Relaxed structures from a DFT study of Te on Si's site at the intrinsic stacking fault on (111) in Si (Fd-3m)

They can include metastable forms, forms that only their symmetry keeps from distorting, and reference structures, such as a clean host or a free molecule. Many lattices were held, and may come from another functional. Learned potentials proposed many of the starting structures, and made any amorphous part.

A periodic cell with the fault and a point defect at one site (191 Si and 1 Te atoms), relaxed in r2SCAN:
192
Lattice="11.54 -6.6626 0 0 13.3252 0 0 0 25.1684" pbc="T T T"
Si 5.769 -3.33 2.329
Si 9.619 -3.332 2.333
Si 0.002 -0.001 2.337
Si 3.849 -0.001 2.332
Si 7.696 -0.001 2.335
Si 1.925 3.33 2.333
Si 5.776 3.332 2.329
Si 9.62 3.331 2.333
Si 0.002 6.658 2.33
Si 3.849 6.661 2.335
Si 7.696 6.662 2.333
Si 1.926 9.993 2.333
Si 7.692 -4.44 3.11
Si 1.926 -1.112 3.12
Si 5.772 -1.111 3.118
Si 9.62 -1.112 3.118
Si 0.002 2.221 3.12
Si 3.853 2.222 3.109
Si 7.697 2.221 3.118
Si 1.925 5.55 3.118
Si 5.774 5.552 3.118
Si 9.618 5.551 3.121
Si 0.003 8.878 3.11
Si 3.849 8.883 3.118
Si 7.684 -4.436 5.463
Si 1.928 -1.113 5.476
Si 5.771 -1.11 5.473
Si 9.618 -1.113 5.473
Si 0.002 2.223 5.476
Si 3.86 2.227 5.461
Si 7.697 2.22 5.473
Si 1.926 5.55 5.473
Si 9.616 5.55 5.477
Si 5.774 5.553 5.473
Si 0.003 8.869 5.463
Si 3.848 8.883 5.473
Si 9.61 -5.547 6.24
Si 1.936 1.115 6.239
Si 0.003 11.093 6.241
Si 3.851 -2.223 6.26
Si 7.693 -2.219 6.254
Si 5.775 1.111 6.254
Si 9.618 1.106 6.255
Si 0.002 4.443 6.26
Si 3.852 4.443 6.254
Si 7.693 4.439 6.261
Si 1.927 7.769 6.254
Si 5.769 7.774 6.255
Si 9.578 -5.529 8.592
Si 3.852 -2.225 8.615
Si 7.687 -2.216 8.607
Si 1.968 1.134 8.591
Si 5.78 1.114 8.607
Si 9.618 1.099 8.609
Si 0.001 4.445 8.615
Si 3.857 4.445 8.607
Si 7.692 4.438 8.616
Si 1.926 7.761 8.607
Si 5.763 7.776 8.609
Si 0.002 11.056 8.592
Si 0.003 0 9.135
Si 5.775 -3.333 9.407
Si 9.608 -3.32 9.397
Si 3.864 -0.001 9.397
Si 7.693 -0.001 9.404
Si 1.934 3.343 9.397
Si 5.769 3.328 9.407
Si 9.612 3.316 9.398
Si 0.003 6.664 9.407
Si 3.847 6.659 9.404
Si 7.68 6.663 9.398
Si 1.931 9.977 9.398
Si 5.781 -3.336 11.778
Si 9.598 -3.266 11.763
Si 3.912 -0.018 11.761
Si 7.691 -0.001 11.774
Si 5.766 3.326 11.78
Si 9.575 3.283 11.763
Si 1.943 3.392 11.761
Si 7.634 6.647 11.762
Si 0.004 6.67 11.778
Si 3.847 6.657 11.774
Te 11.534 6.656 11.795
Si 1.974 9.94 11.763
Si 3.861 -2.227 12.579
Si 7.676 -2.201 12.576
Si 5.794 1.114 12.576
Si 9.611 1.087 12.573
Si 2.184 1.258 12.646
Si 7.69 4.437 12.58
Si 0.004 4.452 12.579
Si 3.864 4.457 12.576
Si 1.935 7.744 12.576
Si 5.749 7.776 12.573
Si 9.349 -5.392 12.654
Si 0.008 10.787 12.653
Si 7.693 -2.22 14.943
Si 5.776 1.109 14.944
Si 9.62 1.108 14.943
Si 3.851 4.442 14.943
Si 1.927 7.767 14.943
Si 5.772 7.772 14.943
Si 9.582 -5.531 14.979
Si 3.855 -2.223 14.951
Si 1.961 1.128 14.976
Si 0.005 4.445 14.951
Si 7.695 4.439 14.951
Si 0.004 11.058 14.979
Si 5.777 -3.335 15.732
Si 9.617 -3.313 15.744
Si 3.867 -0.008 15.744
Si 7.696 -0.001 15.731
Si 1.93 3.347 15.745
Si 5.77 3.328 15.731
Si 9.605 3.318 15.746
Si 0.003 6.665 15.733
Si 3.85 6.66 15.731
Si 7.679 6.655 15.746
Si 1.943 9.98 15.744
Si 0.001 13.322 15.681
Si 5.773 -3.334 18.087
Si 9.62 -3.326 18.094
Si 3.854 -0.005 18.094
Si 7.696 -0.002 18.085
Si 1.925 3.335 18.094
Si 5.772 3.329 18.087
Si 9.613 3.326 18.095
Si 0.002 6.661 18.087
Si 3.85 6.66 18.085
Si 7.69 6.657 18.095
Si 1.932 9.989 18.094
Si 0.002 13.323 18.057
Si 7.696 -4.443 18.87
Si 1.922 -1.111 18.859
Si 5.777 -1.114 18.873
Si 9.618 -1.107 18.875
Si 0.002 2.214 18.859
Si 3.85 2.219 18.871
Si 7.692 2.216 18.874
Si 5.768 5.548 18.874
Si 1.927 5.555 18.873
Si 9.622 5.552 18.86
Si 0.003 8.881 18.87
Si 3.854 8.878 18.874
Si 7.696 -4.443 21.225
Si 1.922 -1.11 21.216
Si 5.774 -1.113 21.226
Si 9.619 -1.11 21.227
Si 0.002 2.215 21.216
Si 3.849 2.219 21.225
Si 7.694 2.218 21.227
Si 5.77 5.549 21.227
Si 1.926 5.552 21.226
Si 9.623 5.553 21.217
Si 0.003 8.882 21.225
Si 3.851 8.88 21.227
Si 9.62 -5.554 22.007
Si 3.847 -2.222 22.003
Si 7.697 -2.223 22.01
Si 1.925 1.108 22.006
Si 5.772 1.108 22.01
Si 9.62 1.11 22.01
Si 0.003 4.437 22.003
Si 3.848 4.439 22.011
Si 7.698 4.441 22.004
Si 1.926 7.772 22.01
Si 5.774 7.771 22.01
Si 0.003 11.104 22.006
Si 9.62 -5.554 24.362
Si 3.847 -2.221 24.358
Si 7.696 -2.222 24.364
Si 1.925 1.108 24.362
Si 5.772 1.109 24.364
Si 9.619 1.11 24.365
Si 0.002 4.438 24.358
Si 3.849 4.44 24.365
Si 7.698 4.442 24.359
Si 1.926 7.772 24.364
Si 5.773 7.771 24.365
Si 0.003 11.104 24.362
Si 5.77 -3.331 25.144
Si 9.62 -3.333 25.147
Si 0.002 -0.001 25.149
Si 3.848 -0.002 25.146
Si 7.696 -0.001 25.149
Si 1.925 3.329 25.146
Si 5.775 3.331 25.144
Si 9.62 3.332 25.147
Si 0.003 6.659 25.144
Si 3.849 6.661 25.149
Si 7.697 6.661 25.147
Si 1.926 9.994 25.146

A periodic cell with the fault and a point defect at one site (191 Si and 1 Te atoms), relaxed in r2SCAN:
192
Lattice="11.54 -6.6626 0 0 13.3252 0 0 0 25.1684" pbc="T T T"
Si 5.767 -3.328 2.324
Si 9.621 -3.33 2.331
Si 0.004 0 2.339
Si 3.851 -0.001 2.331
Si 7.698 0 2.332
Si 1.927 3.332 2.331
Si 5.781 3.335 2.326
Si 9.62 3.331 2.332
Si 0.004 6.655 2.324
Si 3.851 6.662 2.332
Si 7.697 6.662 2.332
Si 1.929 9.993 2.332
Si 7.691 -4.438 3.101
Si 1.927 -1.11 3.118
Si 5.774 -1.11 3.114
Si 9.621 -1.111 3.114
Si 0.004 2.22 3.119
Si 3.856 2.224 3.103
Si 7.698 2.221 3.115
Si 1.928 5.551 3.114
Si 5.775 5.552 3.115
Si 9.621 5.552 3.121
Si 0.005 8.876 3.102
Si 3.851 8.883 3.114
Si 7.677 -4.432 5.455
Si 1.934 -1.116 5.477
Si 5.776 -1.11 5.469
Si 9.616 -1.11 5.469
Si 0.003 2.229 5.477
Si 3.867 2.23 5.456
Si 7.696 2.218 5.47
Si 9.613 5.547 5.478
Si 1.929 5.553 5.469
Si 5.771 5.552 5.47
Si 0.002 8.861 5.455
Si 3.85 8.879 5.469
Si 9.601 -5.541 6.211
Si 1.942 1.118 6.213
Si 0.004 11.081 6.211
Si 3.858 -2.228 6.255
Si 7.696 -2.219 6.253
Si 5.775 1.109 6.252
Si 9.616 1.108 6.254
Si 3.85 4.443 6.253
Si 7.687 4.436 6.256
Si 0.002 4.451 6.255
Si 1.928 7.77 6.253
Si 5.77 7.77 6.254
Si 9.347 -5.392 8.53
Si 2.18 1.255 8.537
Si 0.007 10.791 8.531
Si 7.674 -2.202 8.605
Si 5.791 1.114 8.604
Si 9.612 1.087 8.607
Si 7.684 4.433 8.609
Si 0.001 4.455 8.607
Si 3.863 4.454 8.604
Si 1.932 7.743 8.605
Si 5.749 7.777 8.607
Si 3.861 11.095 8.607
Si 5.781 -3.336 9.401
Si 9.598 -3.265 9.416
Si 3.911 -0.023 9.417
Si 7.688 0 9.401
Si 5.762 3.324 9.398
Si 9.571 3.284 9.416
Si 1.938 3.394 9.416
Si 7.631 6.642 9.417
Si 0.003 6.67 9.401
Si 3.845 6.654 9.402
Te 11.529 6.655 9.368
Si 1.974 9.941 9.416
Si 9.607 -3.319 11.78
Si 3.863 -0.006 11.78
Si 7.689 -0.003 11.77
Si 1.929 3.344 11.779
Si 5.765 3.326 11.768
Si 9.607 3.315 11.779
Si 0.001 6.664 11.769
Si 3.844 6.656 11.77
Si 7.677 6.658 11.779
Si 1.933 9.975 11.78
Si 5.774 9.99 11.769
Si 11.538 6.658 12.002
Si 7.685 -2.216 12.571
Si 1.965 1.132 12.577
Si 5.778 1.112 12.571
Si 9.615 1.098 12.568
Si 0 4.445 12.562
Si 3.854 4.444 12.571
Si 7.689 4.436 12.562
Si 1.926 7.759 12.572
Si 5.761 7.774 12.568
Si 9.575 7.795 12.578
Si 0.001 11.052 12.578
Si 3.852 11.099 12.563
Si 3.85 -2.222 14.937
Si 7.692 -2.22 14.941
Si 5.776 1.111 14.941
Si 9.619 1.106 14.94
Si 0.003 4.441 14.936
Si 3.852 4.442 14.941
Si 7.695 4.44 14.936
Si 1.926 7.767 14.942
Si 5.769 7.773 14.939
Si 9.611 -5.548 14.952
Si 1.934 1.114 14.953
Si 0.003 11.093 14.952
Si 5.772 -3.333 15.73
Si 9.617 -3.325 15.729
Si 0.002 -0.001 15.718
Si 3.856 -0.003 15.73
Si 7.696 -0.001 15.728
Si 1.928 3.336 15.73
Si 5.773 3.33 15.729
Si 9.614 3.325 15.729
Si 0.002 6.661 15.73
Si 3.85 6.661 15.729
Si 7.689 6.659 15.729
Si 1.931 9.987 15.73
Si 5.772 -3.333 18.083
Si 9.619 -3.331 18.083
Si 0.002 -0.001 18.076
Si 3.85 -0.001 18.084
Si 7.696 -0.001 18.082
Si 1.926 3.332 18.084
Si 5.773 3.33 18.083
Si 9.618 3.329 18.083
Si 0.002 6.661 18.083
Si 3.849 6.662 18.082
Si 7.695 6.661 18.083
Si 1.927 9.992 18.084
Si 7.696 -4.443 18.865
Si 1.926 -1.112 18.863
Si 5.774 -1.112 18.867
Si 9.619 -1.111 18.867
Si 0.003 2.22 18.862
Si 3.849 2.22 18.865
Si 7.695 2.219 18.867
Si 1.926 5.553 18.867
Si 5.772 5.551 18.867
Si 9.62 5.551 18.863
Si 0.002 8.882 18.865
Si 3.85 8.882 18.868
Si 7.698 -4.443 21.221
Si 1.925 -1.11 21.218
Si 5.774 -1.111 21.221
Si 9.62 -1.111 21.221
Si 0.003 2.219 21.218
Si 3.849 2.221 21.222
Si 7.696 2.22 21.221
Si 1.927 5.553 21.221
Si 5.773 5.552 21.221
Si 9.621 5.552 21.218
Si 0.003 8.883 21.222
Si 3.85 8.883 21.222
Si 9.621 -5.553 22.005
Si 3.849 -2.22 22.001
Si 7.697 -2.222 22.006
Si 1.926 1.11 22.005
Si 5.773 1.11 22.006
Si 9.62 1.11 22.006
Si 0.004 4.44 22.001
Si 3.85 4.442 22.006
Si 7.698 4.442 22.002
Si 1.927 7.773 22.006
Si 5.774 7.773 22.006
Si 0.003 11.105 22.006
Si 9.621 -5.553 24.361
Si 3.849 -2.22 24.356
Si 7.698 -2.222 24.361
Si 1.927 1.11 24.361
Si 5.774 1.11 24.361
Si 9.621 1.111 24.361
Si 0.004 4.439 24.356
Si 3.851 4.441 24.361
Si 7.699 4.442 24.357
Si 1.927 7.773 24.362
Si 5.775 7.772 24.361
Si 0.004 11.105 24.361
Si 5.771 -3.33 25.14
Si 9.623 -3.332 25.145
Si 0.004 0 25.148
Si 3.85 -0.001 25.144
Si 7.698 0 25.145
Si 1.927 3.331 25.144
Si 5.777 3.333 25.141
Si 9.621 3.332 25.145
Si 0.004 6.659 25.14
Si 3.851 6.662 25.145
Si 7.699 6.661 25.145
Si 1.928 9.995 25.145

A periodic cell with the fault and a point defect at one site (191 Si and 1 Te atoms), relaxed in r2SCAN:
192
Lattice="11.54 -6.6626 0 0 13.3252 0 0 0 25.1684" pbc="T T T"
Si 5.768 -3.329 2.332
Si 9.604 -3.322 2.321
Si 3.849 0 2.335
Si 7.692 0.002 2.333
Si 11.539 0.002 2.332
Si 1.922 3.337 2.335
Si 5.78 3.34 2.32
Si 9.616 3.334 2.333
Si 3.846 6.664 2.333
Si 7.693 6.665 2.333
Si 11.536 6.663 2.335
Si 1.923 9.983 2.321
Si 7.69 -4.439 3.115
Si 11.53 -4.434 3.099
Si 5.772 -1.11 3.119
Si 9.615 -1.106 3.115
Si 3.855 2.228 3.098
Si 7.695 2.223 3.115
Si 11.538 2.221 3.115
Si 1.922 5.557 3.119
Si 5.77 5.556 3.115
Si 9.613 5.553 3.118
Si 3.847 8.883 3.115
Si 1.923 12.207 3.099
Si 3.886 2.246 5.449
Si 11.498 -4.416 5.45
Si 5.775 -1.113 5.473
Si 9.609 -1.103 5.469
Si 7.698 2.224 5.47
Si 11.537 2.216 5.47
Si 9.608 5.55 5.473
Si 1.922 5.561 5.474
Si 5.773 5.558 5.47
Si 3.848 8.878 5.47
Si 7.686 8.887 5.47
Si 1.922 12.17 5.45
Si 1.922 1.113 5.994
Si 7.697 -2.222 6.262
Si 11.534 -2.206 6.254
Si 5.78 1.108 6.253
Si 9.614 1.112 6.261
Si 7.686 4.44 6.263
Si 11.529 4.434 6.253
Si 3.848 4.456 6.253
Si 1.923 7.781 6.262
Si 5.768 7.773 6.261
Si 9.602 7.77 6.253
Si 3.854 11.096 6.254
Si 7.683 -2.217 8.616
Si 11.488 -2.174 8.603
Te 1.926 1.113 8.639
Si 5.826 1.127 8.603
Si 9.615 1.114 8.615
Si 7.695 4.444 8.618
Si 11.522 4.382 8.602
Si 3.887 4.484 8.603
Si 1.92 7.765 8.616
Si 5.77 7.773 8.615
Si 9.554 7.79 8.602
Si 3.859 11.039 8.603
Si 9.602 -3.328 9.411
Si 7.709 -0.005 9.408
Si 11.531 0.024 9.411
Si 5.773 3.335 9.413
Si 9.6 3.318 9.41
Si 3.849 6.681 9.409
Si 7.671 6.657 9.411
Si 1.917 9.982 9.411
Si 5.784 9.977 9.411
Si 4.121 -0.166 9.5
Si 1.914 3.651 9.499
Si 11.273 6.511 9.496
Si 9.608 -3.33 11.782
Si 3.876 -0.02 11.817
Si 7.691 0.001 11.777
Si 11.534 0.003 11.778
Si 5.769 3.333 11.782
Si 9.614 3.328 11.778
Si 1.919 3.369 11.818
Si 11.506 6.645 11.818
Si 3.845 6.663 11.777
Si 7.687 6.664 11.778
Si 1.918 9.989 11.782
Si 5.768 9.991 11.778
Si 1.921 1.111 12.531
Si 7.684 -2.218 12.569
Si 11.521 -2.209 12.582
Si 5.783 1.117 12.584
Si 9.613 1.111 12.569
Si 7.695 4.444 12.567
Si 11.534 4.424 12.584
Si 3.857 4.453 12.584
Si 1.92 7.767 12.569
Si 5.767 7.773 12.57
Si 9.596 7.78 12.584
Si 3.846 11.085 12.582
Si 7.688 -2.218 14.942
Si 1.921 1.111 14.922
Si 9.615 1.112 14.942
Si 7.694 4.444 14.941
Si 1.921 7.772 14.942
Si 5.768 7.774 14.942
Si 9.609 -5.549 14.952
Si 11.534 -2.216 14.951
Si 5.774 1.114 14.952
Si 3.849 4.446 14.953
Si 11.537 4.438 14.952
Si 3.846 11.1 14.951
Si 9.611 -3.328 15.735
Si 0 0.002 15.723
Si 3.843 0.002 15.722
Si 7.695 0.001 15.734
Si 11.537 0.005 15.734
Si 1.921 3.33 15.723
Si 5.772 3.335 15.736
Si 9.612 3.33 15.735
Si 3.846 6.667 15.734
Si 7.688 6.663 15.734
Si 1.922 9.991 15.736
Si 5.77 9.992 15.735
Si 5.769 -3.331 18.087
Si 9.613 -3.329 18.088
Si 0.001 0.003 18.079
Si 3.842 0.003 18.078
Si 7.692 0.001 18.087
Si 11.538 0.002 18.087
Si 1.921 3.33 18.078
Si 5.77 3.334 18.088
Si 9.614 3.332 18.087
Si 3.845 6.665 18.087
Si 7.691 6.664 18.087
Si 1.922 9.993 18.088
Si 7.692 -4.44 18.871
Si 11.539 -4.44 18.866
Si 1.922 -1.109 18.866
Si 5.766 -1.108 18.864
Si 9.615 -1.108 18.871
Si 3.845 2.222 18.865
Si 7.692 2.222 18.871
Si 11.538 2.222 18.871
Si 1.922 5.552 18.864
Si 5.768 5.555 18.871
Si 9.617 5.555 18.864
Si 3.846 8.885 18.871
Si 7.692 -4.44 21.225
Si 1.922 -1.108 21.222
Si 5.767 -1.107 21.218
Si 9.616 -1.108 21.225
Si 0 2.223 21.222
Si 3.844 2.223 21.221
Si 7.692 2.222 21.225
Si 11.538 2.222 21.225
Si 1.922 5.552 21.218
Si 5.769 5.555 21.225
Si 9.618 5.555 21.219
Si 3.846 8.886 21.225
Si 9.617 -5.55 22.006
Si 3.845 -2.218 22.006
Si 7.69 -2.217 22.003
Si 1.922 1.113 22.009
Si 5.768 1.112 22.006
Si 9.615 1.112 22.009
Si 0 4.443 22.006
Si 3.845 4.444 22.006
Si 7.695 4.445 22.003
Si 1.923 7.772 22.003
Si 5.769 7.775 22.009
Si -0.001 11.107 22.006
Si 9.616 -5.55 24.361
Si 3.846 -2.219 24.361
Si 7.689 -2.216 24.357
Si 1.923 1.113 24.365
Si 5.769 1.113 24.361
Si 9.616 1.113 24.364
Si -0.001 4.444 24.361
Si 3.846 4.444 24.361
Si 7.696 4.446 24.357
Si 1.923 7.771 24.357
Si 5.769 7.775 24.364
Si -0.001 11.107 24.361
Si 11.539 -6.661 25.147
Si 5.769 -3.328 25.146
Si 9.612 -3.326 25.137
Si 3.847 0.002 25.147
Si 7.692 0.003 25.146
Si 1.923 3.335 25.147
Si 5.774 3.336 25.137
Si 9.616 3.334 25.146
Si 0 6.664 25.146
Si 3.846 6.664 25.146
Si 7.694 6.665 25.146
Si 1.923 9.991 25.138

A periodic cell with the fault and a point defect at one site (191 Si and 1 Te atoms), relaxed in r2SCAN:
192
Lattice="11.54 -6.6626 0 0 13.3252 0 0 0 25.1684" pbc="T T T"
Si 5.775 -3.335 2.328
Si 9.603 -3.32 2.314
Si 3.858 -0.004 2.329
Si 7.7 0.001 2.329
Si 1.927 3.34 2.329
Si 5.792 3.342 2.312
Si 9.619 3.329 2.329
Si 0.001 6.666 2.328
Si 3.853 6.665 2.328
Si 7.694 6.663 2.329
Si 11.538 6.66 2.331
Si 1.928 9.974 2.314
Si 7.697 -4.444 3.116
Si 11.529 -4.431 3.066
Si 5.781 -1.114 3.115
Si 9.622 -1.108 3.114
Si 3.866 2.23 3.064
Si 7.698 2.22 3.114
Si 9.613 5.549 3.115
Si 1.927 5.561 3.115
Si 5.773 5.554 3.114
Si 0.002 8.885 3.116
Si 3.853 8.883 3.113
Si 1.928 12.197 3.066
Si 11.274 -4.284 5.379
Si 4.108 2.369 5.38
Si 1.93 11.907 5.381
Si 5.784 -1.118 5.47
Si 9.601 -1.095 5.467
Si 7.715 2.226 5.467
Si 11.538 2.201 5.469
Si 9.609 5.546 5.47
Si 1.926 5.564 5.47
Si 5.786 5.565 5.467
Si 3.853 8.858 5.466
Si 7.677 8.888 5.469
Te 1.922 1.108 6.234
Si 7.703 -2.225 6.259
Si 11.527 -2.158 6.272
Si 5.832 1.089 6.272
Si 9.616 1.11 6.259
Si 7.689 4.438 6.257
Si 11.497 4.401 6.273
Si 3.86 4.501 6.272
Si 1.926 7.78 6.259
Si 5.77 7.769 6.259
Si 9.561 7.753 6.273
Si 3.897 11.058 6.272
Si 7.687 -2.221 8.612
Si 11.526 -2.215 8.621
Si 5.78 1.113 8.62
Si 9.615 1.109 8.612
Si 3.857 4.445 8.621
Si 7.696 4.441 8.611
Si 11.538 4.425 8.621
Si 1.922 7.764 8.612
Si 5.768 7.769 8.612
Si 9.602 7.777 8.622
Si 3.847 11.086 8.621
Si 1.919 1.106 8.865
Si 9.607 -3.331 9.407
Si 3.885 -0.028 9.422
Si 7.697 -0.004 9.405
Si 11.535 0.005 9.406
Si 5.775 3.331 9.407
Si 9.611 3.323 9.405
Si 1.92 3.374 9.423
Si 11.495 6.635 9.426
Si 3.846 6.663 9.404
Si 7.684 6.658 9.405
Si 1.921 9.982 9.407
Si 5.774 9.984 9.406
Si 9.615 -3.334 11.778
Si 3.855 -0.01 11.793
Si 7.694 -0.004 11.775
Si 11.539 0.001 11.776
Si 1.921 3.34 11.793
Si 5.769 3.328 11.777
Si 9.613 3.326 11.775
Si 3.845 6.661 11.775
Si 7.689 6.658 11.776
Si 11.527 6.653 11.795
Si 1.922 9.99 11.778
Si 5.772 9.988 11.776
Si 7.692 -2.224 12.569
Si 11.534 -2.217 12.572
Si 1.922 1.107 12.558
Si 5.776 1.109 12.572
Si 9.616 1.108 12.566
Si 3.851 4.444 12.572
Si 7.692 4.439 12.568
Si 11.537 4.431 12.573
Si 1.923 7.77 12.569
Si 5.768 7.77 12.566
Si 9.607 7.772 12.573
Si 3.849 11.093 12.572
Si 9.616 -5.552 14.943
Si 7.694 -2.222 14.941
Si 1.926 1.109 14.934
Si 5.774 1.11 14.942
Si 9.619 1.11 14.937
Si 0 4.442 14.943
Si 3.85 4.441 14.942
Si 7.695 4.44 14.94
Si 1.925 7.771 14.941
Si 5.772 7.772 14.937
Si 0.002 11.101 14.943
Si 3.849 11.101 14.943
Si 5.773 -3.334 15.728
Si 9.617 -3.331 15.73
Si 0.002 -0.001 15.724
Si 3.849 -0.001 15.724
Si 7.697 -0.001 15.728
Si 1.925 3.33 15.724
Si 5.773 3.331 15.729
Si 9.618 3.33 15.728
Si 0.002 6.663 15.728
Si 3.849 6.662 15.728
Si 7.694 6.661 15.728
Si 1.926 9.991 15.73
Si 5.773 -3.332 18.081
Si 9.619 -3.331 18.083
Si 0.004 0.001 18.078
Si 3.849 0 18.078
Si 7.697 0 18.08
Si 1.926 3.33 18.078
Si 5.773 3.331 18.082
Si 9.62 3.331 18.08
Si 0.003 6.663 18.081
Si 3.85 6.662 18.08
Si 7.696 6.662 18.08
Si 1.927 9.994 18.083
Si 7.696 -4.442 18.865
Si 1.927 -1.109 18.864
Si 5.772 -1.11 18.86
Si 9.62 -1.11 18.865
Si 0.003 2.221 18.864
Si 3.849 2.221 18.864
Si 7.697 2.221 18.864
Si 1.927 5.551 18.86
Si 5.773 5.552 18.865
Si 9.621 5.553 18.86
Si 0.003 8.884 18.865
Si 3.85 8.883 18.865
Si 7.697 -4.441 21.22
Si 1.928 -1.109 21.219
Si 5.772 -1.108 21.214
Si 9.621 -1.109 21.22
Si 0.005 2.221 21.219
Si 3.85 2.221 21.219
Si 7.698 2.222 21.219
Si 1.928 5.55 21.214
Si 5.774 5.553 21.219
Si 9.623 5.554 21.214
Si 0.004 8.885 21.22
Si 3.851 8.884 21.219
Si 9.622 -5.551 22.003
Si 3.852 -2.219 22.003
Si 7.695 -2.218 21.998
Si 1.928 1.112 22.005
Si 5.774 1.111 22.002
Si 9.621 1.112 22.004
Si 0.005 4.443 22.002
Si 3.851 4.442 22.002
Si 7.702 4.445 21.997
Si 1.928 7.771 21.998
Si 5.775 7.774 22.004
Si 0.005 11.106 22.003
Si 7.692 -2.216 24.35
Si 7.705 4.448 24.349
Si 1.928 7.767 24.35
Si 9.62 -5.55 24.357
Si 3.853 -2.22 24.357
Si 1.928 1.112 24.363
Si 5.776 1.112 24.356
Si 9.621 1.112 24.359
Si 0.005 4.445 24.356
Si 3.852 4.444 24.356
Si 5.775 7.774 24.359
Si 0.005 11.105 24.357
Si 5.775 -3.33 25.142
Si 9.615 -3.325 25.127
Si 0.005 0.001 25.143
Si 3.852 0.001 25.141
Si 7.698 0.001 25.142
Si 1.929 3.334 25.141
Si 5.783 3.338 25.127
Si 9.622 3.333 25.142
Si 0.005 6.664 25.142
Si 3.851 6.664 25.141
Si 7.699 6.664 25.142
Si 1.929 9.987 25.127
